Relaxed point defects in Sc2Ge2O7 (Fd-3m)

Each is one defect in a periodic cell, named by the atoms that it adds and removes. Nearby atoms may have rearranged, and its site needn't be the most stable one. Unless it was free, the lattice is the bulk crystal's, which may come from another functional.

Zr in place of one Sc atom (Ge16O56Sc15Zr, charge -1, atomic moments summing to 1.6 μB), loosely relaxed in r2SCAN:
88
Lattice="0 9.6072 0 -9.6072 0 0 0 0 9.6072" pbc="T T T"
Ge -4.806 0.001 0.002
Ge -2.414 2.414 -0.001
Sc -2.384 7.249 0.044
O -1.204 3.604 0.789
O -6.004 8.402 0.796
O -5.567 1.198 1.199
O -1.621 1.214 1.213
O -3.601 3.203 1.204
O -8.406 4.029 1.188
O -6.41 6.006 1.202
O -3.616 5.998 1.208
O -0.796 6.004 1.199
O -8.399 7.99 1.21
O -3.604 8.812 1.207
O -8.306 1.281 1.278
O -5.996 3.611 1.606
O -1.218 8.393 1.62
Ge -2.414 0.001 2.414
Ge -4.81 2.4 2.398
Sc -0.039 2.372 2.366
Ge -7.207 4.794 2.395
Sc -2.412 4.794 2.398
Sc -4.813 7.197 2.405
Ge -0.001 7.193 2.407
Sc -7.232 9.58 2.394
O -3.598 1.209 3.198
O -8.406 5.998 3.19
O -1.203 0.79 3.604
O -5.996 1.61 3.608
O -7.995 3.607 3.605
O -4.014 3.606 3.599
O -1.212 3.61 3.609
O -6.008 5.596 3.601
O -1.208 6.408 3.596
O -8.813 8.397 3.603
O -5.993 8.397 3.619
O -3.198 8.406 3.606
O -8.403 1.19 4.028
O -3.607 6.007 4.009
Ge -7.205 2.398 4.794
Sc -2.401 2.402 4.802
Sc -9.598 4.793 4.787
Ge -4.804 4.805 4.803
Sc -7.199 7.2 4.803
Ge -2.4 7.204 4.809
Ge -9.604 9.604 4.803
Sc -4.795 9.597 4.813
O -6.007 3.606 5.592
O -1.187 8.399 5.571
O -6.408 1.206 6.005
O -3.611 1.21 5.993
O -0.791 1.201 6.002
O -8.406 3.197 5.997
O -3.605 4.011 6.003
O -8.398 5.991 5.983
O -5.599 6.007 6.003
O -1.609 5.994 5.993
O -3.608 7.995 5.997
O -8.396 8.812 6
O -1.209 3.596 6.405
O -6 8.406 6.415
Ge -7.195 0.002 7.196
Sc -2.373 0.04 7.242
Ge -9.606 2.412 7.19
Sc -4.797 2.406 7.204
Sc -7.2 4.81 7.198
Ge -2.4 4.81 7.203
Sc -9.585 7.226 7.207
Ge -4.793 7.207 7.207
O -8.392 1.218 7.986
O -3.614 5.991 7.994
O -1.28 8.305 8.319
O -6.002 0.796 8.402
O -1.213 1.622 8.393
O -8.812 3.605 8.396
O -5.997 3.616 8.393
O -3.201 3.6 8.399
O -1.193 5.566 8.399
O -6.004 6.413 8.403
O -7.99 8.399 8.394
O -4.029 8.407 8.415
O -3.603 1.204 8.812
O -8.399 6.003 8.807
Zr -0.01 0.007 9.605
Sc -7.239 2.393 9.57
Sc -4.804 4.814 9.597
Ge -0.001 4.807 9.601
Ge -7.2 7.2 9.606

Zr in place of one Sc atom (Ge16O56Sc15Zr, atomic moments summing to 0.8 μB), loosely relaxed in r2SCAN:
88
Lattice="0 9.6072 0 -9.6072 0 0 0 0 9.6072" pbc="T T T"
Ge -4.802 0.002 -0.001
Sc -7.177 2.414 0.037
Ge -2.414 2.417 0.002
O -1.209 3.615 0.795
O -5.996 8.399 0.79
O -5.592 1.2 1.201
O -1.617 1.23 1.22
O -3.611 3.203 1.201
O -8.41 4.024 1.205
O -6.406 6.003 1.199
O -3.599 6.009 1.192
O -0.794 6.025 1.184
O -8.4 8.003 1.191
O -3.595 8.814 1.197
O -8.379 1.25 1.268
O -6.012 3.596 1.611
O -1.175 8.439 1.59
Ge -2.408 0.006 2.406
Ge -4.803 2.403 2.407
Sc -0.036 2.409 2.39
Ge -7.206 4.805 2.403
Sc -2.415 4.809 2.413
Ge -9.602 7.204 2.399
Sc -4.798 7.208 2.396
Sc -7.194 9.6 2.396
O -3.606 1.201 3.198
O -8.4 6.015 3.189
O -1.202 0.798 3.603
O -6.003 1.61 3.606
O -7.998 3.619 3.617
O -4.012 3.608 3.599
O -1.213 3.617 3.615
O -5.999 5.599 3.598
O -1.204 6.417 3.585
O -8.806 8.415 3.589
O -5.99 8.404 3.604
O -3.188 8.403 3.592
O -8.408 1.207 4.028
O -3.599 6.005 4.008
Ge -9.604 0.001 4.802
Sc -4.799 0.004 4.801
Ge -7.208 2.402 4.803
Sc -2.387 2.401 4.819
Sc -9.597 4.803 4.792
Ge -4.801 4.806 4.803
Sc -7.194 7.203 4.795
Ge -2.395 7.207 4.801
O -6.002 3.604 5.596
O -1.189 8.399 5.571
O -6.413 1.208 6.013
O -3.611 1.208 6.002
O -0.797 1.198 6.009
O -8.399 3.194 6.018
O -3.602 4.011 6.005
O -8.388 5.992 5.986
O -5.592 6.007 6.002
O -1.601 5.995 5.989
O -3.597 8.002 6
O -8.396 8.809 5.997
O -1.202 3.594 6.413
O -5.995 8.412 6.409
Sc -2.423 0.004 7.225
Sc -4.807 2.41 7.198
Ge 0.001 2.403 7.203
Sc -7.21 4.789 7.202
Ge -2.395 4.806 7.197
Sc -9.578 7.206 7.193
Ge -4.798 7.208 7.197
Ge -7.197 9.606 7.199
O -8.433 1.169 8.009
O -3.594 6.011 7.994
O -1.216 8.354 8.331
O -6.011 0.797 8.411
O -1.205 1.611 8.412
O -8.81 3.589 8.415
O -6.003 3.604 8.412
O -3.197 3.609 8.403
O -1.193 5.582 8.398
O -5.99 6.411 8.405
O -7.987 8.381 8.383
O -4.01 8.414 8.401
O -3.609 1.211 8.814
O -8.392 5.992 8.805
Zr -0.004 0.006 9.602
Ge -9.604 4.805 9.605
Sc -4.797 4.816 9.592
Ge -7.194 7.195 9.601
Sc -2.4 7.195 9.581

Zr in place of one Sc atom (Ge32O112Sc31Zr, charge +1), relaxed in r2SCAN:
176
Lattice="-9.6072 0 9.6072 0 9.6072 9.6072 -9.6072 9.6072 0" pbc="T T T"
Sc -4.804 4.803 -0.001
O -1.594 1.171 1.172
O -3.598 3.189 1.203
O -6.417 6.01 1.203
O -8.439 8.011 1.167
Sc -2.404 4.806 2.403
Sc -4.802 7.204 2.403
O -3.598 1.203 3.19
O -8.405 6.009 3.189
O -4.012 3.601 3.601
O -1.199 3.602 3.602
O -6.007 5.596 3.602
O -8.808 8.413 3.586
O -6.005 8.41 3.603
O -10.802 10.406 3.587
O -3.604 6.003 4.008
O -8.403 10.81 4.004
Sc -2.404 2.403 4.806
Ge -4.806 4.801 4.802
Sc 0 4.801 4.802
Ge -12.009 7.205 4.805
Sc -7.203 7.203 4.806
Ge -9.608 9.605 4.799
Sc -4.805 9.606 4.803
Ge -7.205 12.01 4.809
O -6.006 3.601 5.596
O -10.807 8.406 5.592
O -6.418 1.203 6.009
O -8.404 3.189 6.009
O -3.604 4.007 6.003
O -11.215 6.002 6.002
O -8.404 6 6.002
O -5.599 6.003 6.004
O -1.607 6.006 6.006
O -13.211 7.998 6.003
O -3.599 7.999 6.007
O -8.404 8.813 5.996
O -13.213 10.809 6.002
O -10.401 10.809 5.997
O -6.411 10.807 6.002
O -8.408 12.803 6.003
O -6.003 8.405 6.41
O -10.809 13.21 6.409
Sc -4.802 2.403 7.204
Ge -12.009 4.805 7.205
Sc -7.204 4.804 7.204
Ge -14.409 7.205 7.205
Sc -9.606 7.204 7.204
Ge -4.81 7.202 7.205
Sc -0.02 7.175 7.172
Sc -12.01 9.607 7.204
Ge -7.206 9.606 7.204
Sc -2.44 9.579 7.175
Ge -9.608 12.007 7.204
Sc -4.807 12.009 7.203
Ge -12.011 14.404 7.203
Sc -7.205 14.407 7.203
O -8.442 1.164 8.009
O -13.211 6.002 7.999
O -3.6 6.006 8.001
O -8.405 10.808 7.998
O -8.806 3.586 8.412
O -6.003 3.604 8.411
O -10.807 5.592 8.406
O -6.003 6.409 8.407
O -13.622 8.406 8.406
O -10.81 8.404 8.403
O -8 8.402 8.402
O -4.004 8.404 8.401
O -1.197 8.409 8.408
O -15.628 10.408 8.413
O -5.999 10.399 8.403
O -10.811 11.214 8.403
O -12.804 13.21 8.406
O -8.815 13.213 8.404
O -6.003 13.211 8.404
O -10.811 15.208 8.403
O -8.404 5.997 8.813
O -13.218 10.81 8.814
O -3.59 10.801 8.806
O -8.412 15.623 8.806
Ge -9.608 4.798 9.605
Sc -4.802 4.805 9.605
Sc -12.01 7.204 9.608
Ge -7.206 7.205 9.606
Ge -14.416 9.606 9.606
Sc -9.608 9.606 9.605
Ge -4.8 9.607 9.608
Sc -16.776 12.043 9.635
Ge -12.009 12.008 9.606
Sc -7.205 12.008 9.605
Ge -2.409 12.014 9.606
Ge -9.606 14.412 9.607
Sc -12.027 16.777 9.593
Ge -7.2 16.805 9.607
O -10.801 3.587 10.407
O -15.627 8.413 10.407
O -6 8.404 10.398
O -10.81 13.214 10.399
O -8.402 4.004 10.809
O -13.212 6.002 10.809
O -10.4 5.997 10.809
O -6.41 6.003 10.807
O -8.406 7.998 10.808
O -13.218 8.814 10.81
O -3.593 8.807 10.804
O -18.016 10.803 10.802
O -15.21 10.812 10.81
O -11.216 10.809 10.809
O -8.406 10.808 10.808
O -5.595 10.807 10.806
O -13.211 12.803 10.807
O -8.407 13.62 10.807
O -13.209 15.61 10.804
O -10.409 15.624 10.799
O -10.812 8.402 11.213
O -15.615 13.205 11.214
O -6.003 13.211 11.214
O -10.784 18.038 11.199
Ge -7.204 4.81 12.011
Ge -9.608 7.205 12.007
Sc -4.806 7.204 12.008
Sc -16.784 9.628 12.041
Ge -12.01 9.606 12.008
Sc -7.206 9.605 12.008
Ge -2.409 9.605 12.014
Sc -19.201 12.035 12.035
Ge -14.403 12.01 12.011
Sc -9.609 12.008 12.008
Ge -4.806 12.008 12.008
Sc -12.012 14.405 12.011
Ge -7.206 14.408 12.008
Ge -9.608 16.806 12.014
O -8.407 6.003 12.804
O -13.211 10.806 12.804
O -10.809 6.409 13.209
O -12.805 8.405 13.21
O -8.816 8.404 13.214
O -6.003 8.404 13.211
O -10.81 10.398 13.214
O -15.616 11.213 13.206
O -6.003 11.214 13.211
O -17.609 13.206 13.206
O -13.615 13.209 13.211
O -10.811 13.21 13.212
O -8 13.211 13.211
O -15.612 15.205 13.21
O -10.811 16.023 13.203
O -12.798 18.01 13.205
O -8.408 10.807 13.62
O -13.209 15.612 13.618
Ge -12.011 7.202 14.403
Sc -7.205 7.203 14.407
Ge -9.607 9.608 14.414
Sc -4.804 9.606 14.41
Sc -12.01 12.007 14.41
Ge -7.206 12.008 14.408
Ge -14.41 14.412 14.412
Sc -9.608 14.409 14.41
O -10.812 8.402 15.209
O -15.612 13.209 15.205
O -8.412 8.804 15.623
O -13.212 10.801 15.611
O -10.409 10.802 15.623
O -13.21 13.616 15.612
O -18.018 15.609 15.61
O -15.204 15.612 15.612
O -10.811 13.204 16.023
O -15.616 18.01 16.023
Ge -7.199 9.606 16.805
Ge -9.608 12.014 16.805
O -10.778 11.202 18.044
O -12.798 13.204 18.011
O -15.616 16.023 18.011
O -17.62 18.041 18.041
Zr -9.604 9.609 19.206

Zr in place of one Sc atom (Ge16O56Sc15Zr, charge +1), relaxed in HSE06:
88
Lattice="0 9.6072 0 -9.6072 0 0 0 0 9.6072" pbc="T T T"
Sc -7.161 2.439 0.032
O -1.195 3.593 0.797
O -6.015 8.412 0.795
O -8.41 1.197 1.192
O -5.597 1.206 1.201
O -1.589 1.168 1.168
O -3.596 3.19 1.202
O -8.402 4.011 1.201
O -6.416 6.01 1.2
O -3.604 6.002 1.199
O -0.798 6.012 1.192
O -8.443 8.017 1.161
O -3.601 8.81 1.199
O -6.005 3.601 1.605
O -1.176 8.432 1.585
Sc -7.174 0.025 2.436
Sc -9.595 2.43 2.426
Ge -4.798 2.404 2.403
Ge -7.203 4.808 2.403
Sc -2.411 4.8 2.408
Sc -4.802 7.207 2.399
Ge 0 7.202 2.403
Ge -2.407 9.606 2.404
O -3.598 1.202 3.189
O -8.404 6.01 3.186
O -1.195 0.796 3.591
O -6.006 1.605 3.599
O -8.003 3.604 3.602
O -4.01 3.604 3.6
O -1.2 3.604 3.605
O -6.005 5.599 3.602
O -1.202 6.416 3.595
O -8.81 8.413 3.59
O -6.002 8.407 3.604
O -3.191 8.405 3.598
O -8.403 1.203 4.008
O -3.602 6.004 4.008
Sc -4.804 0.001 4.8
Ge -0.001 0 4.801
Ge -7.204 2.404 4.805
Sc -2.4 2.402 4.807
Sc -9.604 4.803 4.798
Ge -4.804 4.804 4.802
Sc -7.201 7.201 4.802
Ge -2.403 7.203 4.797
O -6.004 3.602 5.597
O -1.203 8.403 5.595
O -6.418 1.202 6.006
O -3.607 1.198 5.999
O -0.799 1.2 6.005
O -8.405 3.19 6.008
O -3.603 4.009 6.003
O -8.406 5.999 5.997
O -5.597 6.005 6.003
O -1.605 6.005 6.004
O -3.6 8 6.005
O -8.408 8.808 6.007
O -1.202 3.599 6.415
O -6.007 8.406 6.414
Ge -7.2 0 7.198
Sc -4.804 2.405 7.2
Ge -0.001 2.405 7.199
Sc -7.206 4.8 7.202
Ge -2.403 4.8 7.201
Ge -4.808 7.204 7.203
Sc -0.019 7.174 7.165
Sc -2.447 9.576 7.172
O -8.446 1.16 8.011
O -3.602 6.005 8
O -6.015 0.8 8.41
O -1.169 1.59 8.436
O -8.808 3.593 8.408
O -5.999 3.608 8.407
O -3.189 3.599 8.404
O -1.203 5.596 8.403
O -6.007 6.418 8.405
O -8.018 8.436 8.432
O -4.011 8.409 8.398
O -1.195 8.409 8.408
O -3.598 1.198 8.809
O -8.408 6.008 8.806
Zr -9.602 0.004 9.594
Ge -4.805 0 9.605
Ge -2.405 2.405 9.605
Ge -9.605 4.801 9.605
Sc -4.8 4.811 9.599
Ge -7.202 7.202 9.605
Sc -2.416 7.163 9.594

Zr in place of one Sc atom (Ge16O56Sc15Zr, atomic moments summing to 0.8 μB), loosely relaxed in HSE06:
88
Lattice="0 9.6072 0 -9.6072 0 0 0 0 9.6072" pbc="T T T"
Sc -7.18 2.414 0.038
Ge -2.411 2.417 0.001
O -1.206 3.614 0.795
O -5.997 8.403 0.792
O -5.589 1.201 1.202
O -1.616 1.238 1.227
O -3.611 3.201 1.201
O -8.409 4.027 1.206
O -6.407 6.002 1.2
O -3.601 6.008 1.194
O -0.789 6.025 1.182
O -8.389 7.999 1.199
O -3.594 8.818 1.195
O -8.368 1.256 1.276
O -6.015 3.595 1.61
O -1.174 8.441 1.591
Ge -2.407 0.007 2.405
Ge -4.804 2.405 2.408
Sc -0.028 2.408 2.388
Ge -7.206 4.805 2.406
Sc -2.412 4.81 2.41
Ge -9.602 7.208 2.398
Sc -4.797 7.209 2.397
Sc -7.197 9.605 2.397
O -3.608 1.201 3.198
O -8.402 6.014 3.191
O -1.201 0.801 3.602
O -6.002 1.609 3.609
O -8 3.621 3.619
O -4.01 3.61 3.598
O -1.209 3.615 3.611
O -6 5.602 3.6
O -1.202 6.415 3.583
O -8.804 8.416 3.589
O -5.994 8.405 3.604
O -3.19 8.403 3.592
O -8.407 1.208 4.032
O -3.598 6.005 4.006
Ge -9.604 0.001 4.799
Sc -4.799 0.004 4.8
Ge -7.207 2.404 4.803
Sc -2.388 2.401 4.817
Sc -9.598 4.805 4.794
Ge -4.802 4.805 4.802
Sc -7.198 7.202 4.799
Ge -2.392 7.208 4.798
O -6.002 3.605 5.6
O -1.188 8.4 5.573
O -6.414 1.209 6.013
O -3.609 1.206 6.002
O -0.796 1.198 6.007
O -8.4 3.194 6.018
O -3.603 4.011 6.005
O -8.392 5.992 5.989
O -5.59 6.008 6.001
O -1.604 5.994 5.988
O -3.596 8 5.997
O -8.399 8.811 5.997
O -1.204 3.594 6.409
O -5.993 8.411 6.405
Sc -2.424 0.004 7.22
Sc -4.809 2.407 7.198
Ge -0.002 2.404 7.205
Sc -7.213 4.791 7.203
Ge -2.394 4.804 7.198
Sc -9.581 7.203 7.193
Ge -4.797 7.208 7.197
Ge -7.196 9.602 7.2
O -8.435 1.167 8.004
O -3.592 6.011 7.995
O -1.232 8.349 8.324
O -6.012 0.795 8.412
O -1.215 1.608 8.403
O -8.81 3.589 8.414
O -6.003 3.604 8.41
O -3.198 3.61 8.403
O -1.195 5.584 8.399
O -5.986 6.409 8.406
O -7.988 8.372 8.375
O -4.008 8.414 8.4
O -3.606 1.208 8.814
O -8.392 5.993 8.809
Zr -9.605 0.006 9.604
Ge -4.803 0.001 9.605
Ge -9.605 4.804 9.603
Sc -4.799 4.814 9.595
Ge -7.192 7.197 9.6
Sc -2.402 7.19 9.585

Zr in place of one Sc atom (Ge16O56Sc15Zr, charge -1, atomic moments summing to 1.5 μB), loosely relaxed in HSE06:
88
Lattice="0 9.6072 0 -9.6072 0 0 0 0 9.6072" pbc="T T T"
Ge -4.807 0 0.001
Sc -2.379 7.251 0.045
O -1.204 3.605 0.792
O -6.003 8.401 0.796
O -5.563 1.198 1.198
O -1.629 1.224 1.222
O -3.599 3.204 1.205
O -8.407 4.032 1.188
O -6.409 6.006 1.203
O -3.613 5.998 1.207
O -0.793 6.004 1.198
O -8.389 7.983 1.219
O -3.604 8.815 1.206
O -8.29 1.3 1.297
O -5.995 3.612 1.608
O -1.226 8.385 1.626
Ge -2.412 0.001 2.414
Ge -4.811 2.401 2.399
Sc -0.038 2.366 2.358
Ge -7.207 4.793 2.396
Sc -2.409 4.798 2.398
Sc -4.809 7.198 2.401
Ge -0.002 7.195 2.407
Sc -7.234 9.582 2.385
O -3.599 1.21 3.201
O -8.407 5.998 3.193
O -1.202 0.792 3.604
O -5.996 1.611 3.608
O -7.998 3.61 3.607
O -4.01 3.607 3.599
O -1.208 3.607 3.606
O -6.007 5.599 3.6
O -1.206 6.405 3.598
O -8.81 8.398 3.602
O -5.995 8.397 3.613
O -3.201 8.407 3.608
O -8.404 1.19 4.03
O -3.607 6.007 4.01
Ge -7.205 2.399 4.792
Sc -2.402 2.401 4.804
Sc -9.599 4.797 4.792
Ge -4.806 4.803 4.801
Sc -7.201 7.201 4.803
Ge -2.398 7.206 4.808
Ge -9.605 9.603 4.801
Sc -4.797 9.599 4.81
O -6.007 3.606 5.594
O -1.188 8.4 5.572
O -6.408 1.204 6.003
O -3.609 1.208 5.998
O -0.79 1.2 6.001
O -8.406 3.198 5.995
O -3.606 4.01 6.002
O -8.397 5.994 5.99
O -5.599 6.006 6.003
O -1.614 5.994 5.993
O -3.61 7.995 5.995
O -8.397 8.812 6
O -1.209 3.596 6.401
O -5.998 8.406 6.408
Ge -7.195 0 7.198
Sc -2.368 0.041 7.248
Sc -4.801 2.405 7.204
Ge 0 2.412 7.192
Sc -7.201 4.807 7.201
Ge -2.399 4.808 7.204
Sc -9.586 7.228 7.215
Ge -4.793 7.208 7.208
O -8.384 1.225 7.978
O -3.615 5.99 7.993
O -1.301 8.287 8.3
O -6.002 0.795 8.401
O -1.222 1.627 8.383
O -8.811 3.604 8.397
O -5.997 3.614 8.395
O -3.205 3.601 8.399
O -1.195 5.565 8.4
O -6.002 6.408 8.403
O -7.985 8.389 8.384
O -4.03 8.407 8.415
O -3.604 1.205 8.813
O -8.399 6.002 8.809
Zr -0.012 0.008 9.606
Sc -7.241 2.386 9.571
Ge -2.412 2.414 9.605
Sc -4.804 4.811 9.599
Ge -0.001 4.805 9.6
Ge -7.2 7.201 9.604

Sb in place of one Ge atom (Ge15O56SbSc16, charge -1), loosely relaxed in r2SCAN:
88
Lattice="0 9.6072 0 -9.6072 0 0 0 0 9.6072" pbc="T T T"
Sc -9.562 0.056 0.048
Ge -2.389 2.414 0.033
Ge -7.202 7.227 0.034
Sc -7.156 2.459 0.055
Sc -2.327 7.291 0.101
O -1.172 3.612 0.8
O -6.006 8.445 0.801
O -3.607 6.007 0.993
O -8.369 1.245 1.244
O -5.558 1.207 1.208
O -1.576 1.197 1.197
O -3.583 3.183 1.239
O -8.41 4.057 1.208
O -6.435 6.034 1.242
O -0.797 6.039 1.202
O -8.42 8.039 1.196
O -3.577 8.82 1.203
O -6.016 3.6 1.62
O -1.208 8.408 1.646
Sc -2.468 4.756 2.309
Sc -4.86 7.145 2.308
Ge -2.389 0.035 2.415
Ge -4.802 2.416 2.414
Ge -7.2 4.813 2.414
Ge -9.581 7.227 2.414
Sc -7.157 0.055 2.456
Sc -9.56 2.457 2.456
O -3.581 1.244 3.179
O -8.373 6.034 3.18
O -3.449 6.168 3.483
O -1.17 0.801 3.611
O -6.014 1.622 3.601
O -7.995 3.601 3.6
O -3.971 3.608 3.604
O -1.246 3.589 3.587
O -6.01 5.643 3.605
O -8.814 8.446 3.61
O -6.028 8.367 3.587
O -1.057 6.479 3.691
O -3.139 8.56 3.692
O -8.407 1.208 4.058
Ge -2.41 7.207 4.725
Sc -2.468 2.308 4.752
Ge -7.199 2.416 4.813
Sc -0.167 4.844 4.848
Sc -7.308 7.146 4.752
Sc -4.771 9.446 4.847
Ge -0.019 9.597 4.837
Sb -4.649 4.966 4.964
O -6.009 3.608 5.645
O -1.245 8.37 5.682
O -1.851 5.819 5.818
O -3.796 7.767 5.82
O -3.608 0.998 6.005
O -6.434 1.244 6.034
O -0.797 1.204 6.039
O -8.374 3.184 6.032
O -8.618 6.009 6.009
O -8.411 8.819 6.038
O -3.448 3.486 6.161
O -6.13 6.169 6.162
O -1.055 3.694 6.483
O -5.921 8.563 6.481
Sc -4.858 2.312 7.145
Sc -7.304 4.758 7.146
Ge -7.2 0.035 7.227
Ge -9.581 2.414 7.227
Ge -2.412 4.726 7.204
Ge -4.893 7.204 7.204
Sc -2.332 0.092 7.286
Sc -9.523 7.288 7.287
O -3.809 5.808 7.755
O -8.42 1.195 8.038
O -6.005 0.804 8.446
O -1.206 1.642 8.409
O -8.813 3.611 8.445
O -6.027 3.587 8.367
O -1.251 5.684 8.371
O -7.973 8.409 8.407
O -3.934 8.366 8.372
O -1.144 8.474 8.474
O -3.138 3.687 8.554
O -5.929 6.476 8.557
O -3.576 1.199 8.819
O -8.417 6.041 8.819
Sc -4.767 4.845 9.444
Ge -0.021 4.837 9.595
Ge -4.781 9.595 9.596

Sb in place of one Ge atom (Ge15O56SbSc16, atomic moments summing to 0.8 μB), loosely relaxed in r2SCAN:
88
Lattice="0 9.6072 0 -9.6072 0 0 0 0 9.6072" pbc="T T T"
Sc -9.569 0.047 0.042
Sc -7.167 2.448 0.043
Ge -2.394 2.411 0.027
Ge -7.205 7.223 0.028
Sc -2.335 7.282 0.09
O -1.193 3.625 0.795
O -5.991 8.423 0.796
O -3.602 6.014 1.073
O -8.375 1.24 1.239
O -5.572 1.2 1.202
O -1.578 1.212 1.211
O -3.589 3.19 1.23
O -8.417 4.045 1.201
O -6.427 6.027 1.231
O -0.795 6.039 1.197
O -8.405 8.038 1.211
O -3.578 8.822 1.199
O -6.02 3.595 1.613
O -1.201 8.415 1.635
Sc -2.437 4.764 2.32
Sc -4.853 7.178 2.32
Sc -7.168 0.044 2.447
Ge -2.393 0.03 2.412
Sc -9.572 2.447 2.446
Ge -4.809 2.404 2.402
Ge -7.212 4.805 2.401
Ge -9.586 7.222 2.411
O -3.586 1.235 3.188
O -8.381 6.029 3.186
O -1.19 0.797 3.624
O -6.017 1.615 3.596
O -8.001 3.597 3.596
O -3.99 3.601 3.595
O -1.24 3.597 3.596
O -6.017 5.625 3.596
O -1.114 6.453 3.648
O -8.819 8.425 3.624
O -6.019 8.374 3.597
O -3.163 8.503 3.649
O -3.516 6.101 3.669
O -8.414 1.201 4.044
Sc -2.438 2.32 4.76
Ge -7.211 2.404 4.805
Sc -0.138 4.843 4.847
Sc -7.297 7.176 4.759
Ge -2.398 7.219 4.755
Sc -4.773 9.477 4.847
Ge -0.016 9.599 4.834
Sb -4.704 4.913 4.911
O -6.016 3.6 5.627
O -1.231 8.384 5.661
O -1.781 5.873 5.872
O -3.741 7.835 5.874
O -3.602 1.076 6.012
O -6.426 1.234 6.028
O -0.795 1.197 6.039
O -8.382 3.189 6.027
O -8.541 6.014 6.013
O -8.417 8.821 6.038
O -3.513 3.669 6.094
O -5.947 6.103 6.095
O -1.111 3.651 6.457
O -5.964 8.506 6.457
Ge -7.204 0.03 7.223
Sc -4.85 2.322 7.177
Ge -9.586 2.412 7.222
Sc -7.294 4.765 7.177
Ge -2.399 4.755 7.216
Ge -4.861 7.218 7.217
Sc -2.338 0.082 7.277
Sc -9.534 7.279 7.278
O -3.753 5.864 7.826
O -8.405 1.211 8.038
O -5.991 0.799 8.425
O -1.2 1.633 8.415
O -8.818 3.626 8.424
O -6.019 3.597 8.374
O -1.237 5.663 8.384
O -7.984 8.417 8.415
O -3.954 8.379 8.386
O -3.163 3.644 8.498
O -5.972 6.453 8.498
O -1.158 8.46 8.46
O -3.577 1.195 8.821
O -8.421 6.04 8.82
Sc -4.771 4.845 9.474
Ge -0.019 4.834 9.597
Ge -4.783 9.598 9.598
